Relaxed crystal structures

CuInS2 (I-42d), no spin, relaxed in r2SCAN:
{"group": "I-42d", "cell": {"a": 5.517, "c": 11.122}, "sites": [["Cu", "4a", 0, 0, 0], ["In", "4b", 0, 0, 0.5], ["S", "8d", 0.2216, 0.25, 0.125]]}
